Relaxed surfaces of SnZnAg2S4 (Pm)

Miller indices refer to the conventional cell with roughly a = 6.4 Å, b = 3.7 Å, c = 7.2 Å, beta = 107.2°. A slab's termination, or an adsorbate's site, needn't be the most stable one. Unless it was free, the lattice is the bulk crystal's, which may come from another functional.

A (10-1) slab (6 Ag, 12 S, 3 Sn and 3 Zn atoms), relaxed in r2SCAN+rVV10 with the first 8 atoms held:
24
Lattice="3.6612 0 0 0 7.8879 0 0 0 29.1428" pbc="T T F"
Zn 1.831 6.067 12.873
S 0 7.835 13.003
Ag 0 2.352 13.107
S 0 4.679 13.541
Ag 1.831 0.796 14.863
Sn 0 4.787 16.075
S 1.831 2.922 16.175
S 1.831 6.544 16.27
S 0 3.291 7.202
Ag 0 5.651 7.454
S 0 0.114 7.848
Zn 1.831 1.786 7.786
Ag 1.831 4.151 9.123
Sn 0 0.113 10.371
S 1.831 1.892 10.476
S 1.831 6.165 10.521
Zn 1.831 2.837 18.542
S 0 4.518 18.723
Ag 0 6.881 18.864
S 0 1.349 19.043
Ag 1.831 5.494 20.759
Sn 0 1.46 21.502
S 1.831 3.159 21.949
S 1.831 7.661 22.041

A (10-1) slab (4 Ag, 8 S, 2 Sn and 2 Zn atoms), relaxed in r2SCAN+rVV10 with the first 7 atoms held:
16
Lattice="3.6612 0 0 0 7.8879 0 0 0 23.47" pbc="T T F"
Sn 0 0.182 10.402
S 1.831 6.205 10.502
S 1.831 1.939 10.597
Zn 1.831 6.067 12.873
S 0 7.835 13.003
Ag 0 2.352 13.107
S 0 4.679 13.541
S 0 3.348 7.222
Ag 0 5.704 7.526
Zn 1.831 1.841 7.756
S 0 0.184 7.878
Ag 1.831 4.135 9.184
Ag 1.831 0.906 15.037
Sn 0 4.756 15.992
S 1.831 3.041 16.446
S 1.831 6.467 16.393

A (10-1) slab (4 Ag, 8 S, 2 Sn and 2 Zn atoms), relaxed in r2SCAN+rVV10 with the first 8 atoms held:
16
Lattice="3.6612 0 0 0 7.8879 0 0 0 23.47" pbc="T T F"
S 0 3.348 5.972
Ag 0 5.704 6.276
Zn 1.831 1.841 6.506
S 0 0.184 6.628
Ag 1.831 4.135 7.934
Sn 0 0.182 9.152
S 1.831 1.939 9.347
S 1.831 6.205 9.252
Zn 1.831 6.128 11.619
S 0 7.81 11.805
Ag 0 2.281 11.976
S 0 4.639 12.132
Ag 1.831 0.884 13.857
Sn 0 4.749 14.592
S 1.831 6.444 15.049
S 1.831 3.059 15.126

A (10-1) slab (4 Ag, 8 S, 2 Sn and 2 Zn atoms), relaxed in r2SCAN+rVV10 with the first 8 atoms held:
16
Lattice="3.6612 0 0 0 7.8879 0 0 0 23.47" pbc="T T F"
S 1.831 3.041 5.774
S 1.831 6.467 5.827
Sn 0 4.756 6.228
Ag 1.831 0.906 7.183
S 0 4.679 8.68
Ag 0 2.352 9.113
S 0 7.835 9.217
Zn 1.831 6.067 9.347
S 1.831 1.879 11.742
S 1.831 6.148 11.696
Sn 0 0.099 11.838
Ag 1.831 4.134 13.095
S 0 0.097 14.362
Zn 1.831 1.771 14.427
Ag 0 5.634 14.765
S 0 3.273 15.016

A (10-1) slab with O added as an adsorbate (8 Ag, 1 O, 16 S, 4 Sn and 4 Zn atoms), relaxed in r2SCAN+rVV10 with the first 16 atoms held:
33
Lattice="7.3225 0 0 0 7.8879 0 0 0 23.47" pbc="T T F"
S 0 3.348 5.972
S 3.661 3.348 5.972
Ag 0 5.704 6.276
Ag 3.661 5.704 6.276
Zn 1.831 1.841 6.506
Zn 5.492 1.841 6.506
S 0 0.184 6.628
S 3.661 0.184 6.628
Ag 1.831 4.135 7.934
Ag 5.492 4.135 7.934
Sn 0 0.182 9.152
Sn 3.661 0.182 9.152
S 1.831 1.939 9.347
S 5.492 1.939 9.347
S 1.831 6.205 9.252
S 5.492 6.205 9.252
Zn 1.797 6.149 11.628
Zn 5.46 6.081 11.606
Ag 2.901 2.342 11.812
S 7.29 7.763 11.791
S 3.629 7.85 11.781
S 3.563 4.647 12.104
Ag 7.164 2.202 12.213
S 7.287 4.573 12.225
Ag 4.886 1.06 13.693
Ag 1.814 0.795 13.953
Sn 3.536 4.753 14.558
Sn 7.033 4.862 14.661
S 5.304 3.051 15.05
S 5.251 6.525 15.049
S 1.667 6.37 15.093
S 2.123 2.826 15.418
O 0.692 3.442 15.803

A (10-1) slab with O added as an adsorbate (8 Ag, 1 O, 16 S, 4 Sn and 4 Zn atoms), relaxed in r2SCAN+rVV10 with the first 16 atoms held:
33
Lattice="7.3225 0 0 0 7.8879 0 0 0 23.47" pbc="T T F"
S 0 3.348 5.972
S 3.661 3.348 5.972
Ag 0 5.704 6.276
Ag 3.661 5.704 6.276
Zn 1.831 1.841 6.506
Zn 5.492 1.841 6.506
S 0 0.184 6.628
S 3.661 0.184 6.628
Ag 1.831 4.135 7.934
Ag 5.492 4.135 7.934
Sn 0 0.182 9.152
Sn 3.661 0.182 9.152
S 1.831 1.939 9.347
S 5.492 1.939 9.347
S 1.831 6.205 9.252
S 5.492 6.205 9.252
Zn 1.713 6.137 11.602
Zn 5.447 6.125 11.653
S 3.614 7.802 11.762
S 7.283 7.814 11.791
Ag 3.087 2.28 11.885
Ag 6.039 2.261 11.904
S 7.151 4.513 12.078
S 3.466 4.628 12.149
Ag 0.869 1.348 13.561
Ag 4.658 0.813 13.985
Sn 7.167 4.687 14.52
Sn 3.544 4.615 14.611
O 2.136 7.665 14.807
S 5.375 6.388 14.968
S 5.291 2.951 15.112
S 1.565 3.006 15.227
S 1.815 6.285 15.423

A (10-1) slab with O added as an adsorbate (8 Ag, 1 O, 16 S, 4 Sn and 4 Zn atoms), relaxed in r2SCAN+rVV10 with the first 16 atoms held:
33
Lattice="7.3225 0 0 0 7.8879 0 0 0 23.47" pbc="T T F"
S 0 3.348 5.972
S 3.661 3.348 5.972
Ag 0 5.704 6.276
Ag 3.661 5.704 6.276
Zn 1.831 1.841 6.506
Zn 5.492 1.841 6.506
S 0 0.184 6.628
S 3.661 0.184 6.628
Ag 1.831 4.135 7.934
Ag 5.492 4.135 7.934
Sn 0 0.182 9.152
Sn 3.661 0.182 9.152
S 1.831 1.939 9.347
S 5.492 1.939 9.347
S 1.831 6.205 9.252
S 5.492 6.205 9.252
Zn 1.831 6.113 11.602
Zn 5.494 6.132 11.624
S 3.674 7.812 11.793
S 7.31 7.809 11.792
Ag 3.712 2.286 12.005
Ag 7.263 2.282 12.012
S 0.005 4.638 12.166
S 3.659 4.642 12.162
Ag 1.833 0.801 13.727
Ag 5.479 1.004 13.98
Sn 3.69 4.831 14.632
Sn 7.294 4.828 14.636
S 5.493 6.538 15.007
S 1.833 2.944 15.076
S 1.832 6.494 15.118
S 5.488 3.135 15.273
O 1.841 2.501 16.506

A (10-1) slab (8 Ag, 16 S, 4 Sn and 4 Zn atoms), relaxed in r2SCAN+rVV10 with the first 16 atoms held:
32
Lattice="7.3225 0 0 0 7.8879 0 0 0 23.47" pbc="T T F"
S 0 3.348 5.972
S 3.661 3.348 5.972
Ag 0 5.704 6.276
Ag 3.661 5.704 6.276
Zn 1.831 1.841 6.506
Zn 5.492 1.841 6.506
S 0 0.184 6.628
S 3.661 0.184 6.628
Ag 1.831 4.135 7.934
Ag 5.492 4.135 7.934
Sn 0 0.182 9.152
Sn 3.661 0.182 9.152
S 1.831 1.939 9.347
S 5.492 1.939 9.347
S 1.831 6.205 9.252
S 5.492 6.205 9.252
Zn 1.807 6.135 11.621
Zn 5.432 6.094 11.621
S 3.625 7.826 11.795
S 7.285 7.779 11.799
Ag 2.921 2.278 11.903
Ag 7.106 2.244 12.005
S 3.555 4.597 12.11
S 7.247 4.608 12.108
Ag 5.041 0.977 13.731
Ag 1.533 0.784 13.947
Sn 3.558 4.714 14.561
Sn 7.205 4.716 14.564
S 5.37 6.429 14.942
S 1.707 3.014 15.088
S 5.363 3.025 15.12
S 1.71 6.381 15.096

A (10-1) slab with S added as an adsorbate (8 Ag, 17 S, 4 Sn and 4 Zn atoms), relaxed in r2SCAN+rVV10 with the first 16 atoms held:
33
Lattice="7.3225 0 0 0 7.8879 0 0 0 23.47" pbc="T T F"
S 0 3.348 5.972
S 3.661 3.348 5.972
Ag 0 5.704 6.276
Ag 3.661 5.704 6.276
Zn 1.831 1.841 6.506
Zn 5.492 1.841 6.506
S 0 0.184 6.628
S 3.661 0.184 6.628
Ag 1.831 4.135 7.934
Ag 5.492 4.135 7.934
Sn 0 0.182 9.152
Sn 3.661 0.182 9.152
S 1.831 1.939 9.347
S 5.492 1.939 9.347
S 1.831 6.205 9.252
S 5.492 6.205 9.252
Zn 1.812 6.151 11.608
Zn 5.496 6.175 11.638
S 0.043 7.792 11.731
S 3.773 7.842 11.723
Ag 4.76 2.381 11.839
S 3.603 4.584 12.26
S 7.277 4.565 12.319
Ag 0.283 2.171 12.53
Ag 2.851 1.158 13.573
Ag 5.667 1.414 14.575
Sn 3.581 5.109 14.637
Sn 7.187 5.205 14.688
S 5.406 6.894 14.945
S 1.826 6.772 14.983
S 1.199 1.824 15.19
S 5.299 3.605 15.575
S 1.555 3.727 15.836

A (10-1) slab with S added as an adsorbate (8 Ag, 17 S, 4 Sn and 4 Zn atoms), relaxed in r2SCAN+rVV10 with the first 16 atoms held:
33
Lattice="7.3225 0 0 0 7.8879 0 0 0 23.47" pbc="T T F"
S 0 3.348 5.972
S 3.661 3.348 5.972
Ag 0 5.704 6.276
Ag 3.661 5.704 6.276
Zn 1.831 1.841 6.506
Zn 5.492 1.841 6.506
S 0 0.184 6.628
S 3.661 0.184 6.628
Ag 1.831 4.135 7.934
Ag 5.492 4.135 7.934
Sn 0 0.182 9.152
Sn 3.661 0.182 9.152
S 1.831 1.939 9.347
S 5.492 1.939 9.347
S 1.831 6.205 9.252
S 5.492 6.205 9.252
Zn 1.851 6.127 11.591
S 0.084 0.002 11.761
Ag 4.139 2.225 11.814
Zn 5.597 6.167 11.837
S 3.684 7.753 11.769
Ag 1.166 2.303 11.917
S 3.764 4.55 12.014
S 0.216 4.552 12.207
Ag 6.232 1.229 13.608
Ag 2.568 0.797 13.916
S 5.582 6.46 14.335
Sn 3.804 4.582 14.463
Sn 0.006 4.645 14.657
S 1.984 2.965 15.043
S 5.607 2.98 15.237
S 2.701 6.58 15.532
S 0.976 5.993 16.482

A (10-1) slab (8 Ag, 16 S, 4 Sn and 4 Zn atoms), relaxed in HSE06+D4 with the first 16 atoms held:
32
Lattice="7.3225 0 0 0 7.8879 0 0 0 23.47" pbc="T T F"
S 0 3.348 5.972
S 3.661 3.348 5.972
Ag 0 5.704 6.276
Ag 3.661 5.704 6.276
Zn 1.831 1.841 6.506
Zn 5.492 1.841 6.506
S 0 0.184 6.628
S 3.661 0.184 6.628
Ag 1.831 4.135 7.934
Ag 5.492 4.135 7.934
Sn 0 0.182 9.152
Sn 3.661 0.182 9.152
S 1.831 1.939 9.347
S 5.492 1.939 9.347
S 1.831 6.205 9.252
S 5.492 6.205 9.252
Zn 1.831 6.139 11.608
Zn 5.492 6.139 11.608
Ag 0 2.313 11.85
Ag 3.661 2.313 11.85
S 0 7.83 11.773
S 3.661 7.83 11.773
S 0 4.655 12.086
S 3.661 4.655 12.086
Ag 1.831 0.804 13.808
Ag 5.492 0.804 13.808
Sn 0 4.699 14.519
Sn 3.661 4.699 14.519
S 1.831 3.023 15.02
S 5.492 3.023 15.02
S 1.831 6.37 14.995
S 5.492 6.37 14.995

A (10-1) slab with S added as an adsorbate (8 Ag, 17 S, 4 Sn and 4 Zn atoms), relaxed in HSE06+D4 with the first 16 atoms held:
33
Lattice="7.3225 0 0 0 7.8879 0 0 0 23.47" pbc="T T F"
S 0 3.348 5.972
S 3.661 3.348 5.972
Ag 0 5.704 6.276
Ag 3.661 5.704 6.276
Zn 1.831 1.841 6.506
Zn 5.492 1.841 6.506
S 0 0.184 6.628
S 3.661 0.184 6.628
Ag 1.831 4.135 7.934
Ag 5.492 4.135 7.934
Sn 0 0.182 9.152
Sn 3.661 0.182 9.152
S 1.831 1.939 9.347
S 5.492 1.939 9.347
S 1.831 6.205 9.252
S 5.492 6.205 9.252
Zn 1.862 6.17 11.591
Zn 5.54 6.214 11.667
S 0.051 7.841 11.693
S 3.759 7.862 11.694
Ag 4.457 2.372 11.805
Ag 0.278 2.302 12.029
S 3.704 4.639 12.21
S 0.078 4.642 12.26
Ag 2.544 0.991 13.507
Ag 6.265 1.332 14.59
Sn 3.73 5.043 14.592
Sn 7.305 5.111 14.647
S 5.566 6.831 14.693
S 1.959 6.654 14.99
S 5.446 3.528 15.449
S 1.369 1.704 15.482
S 1.687 3.688 15.794
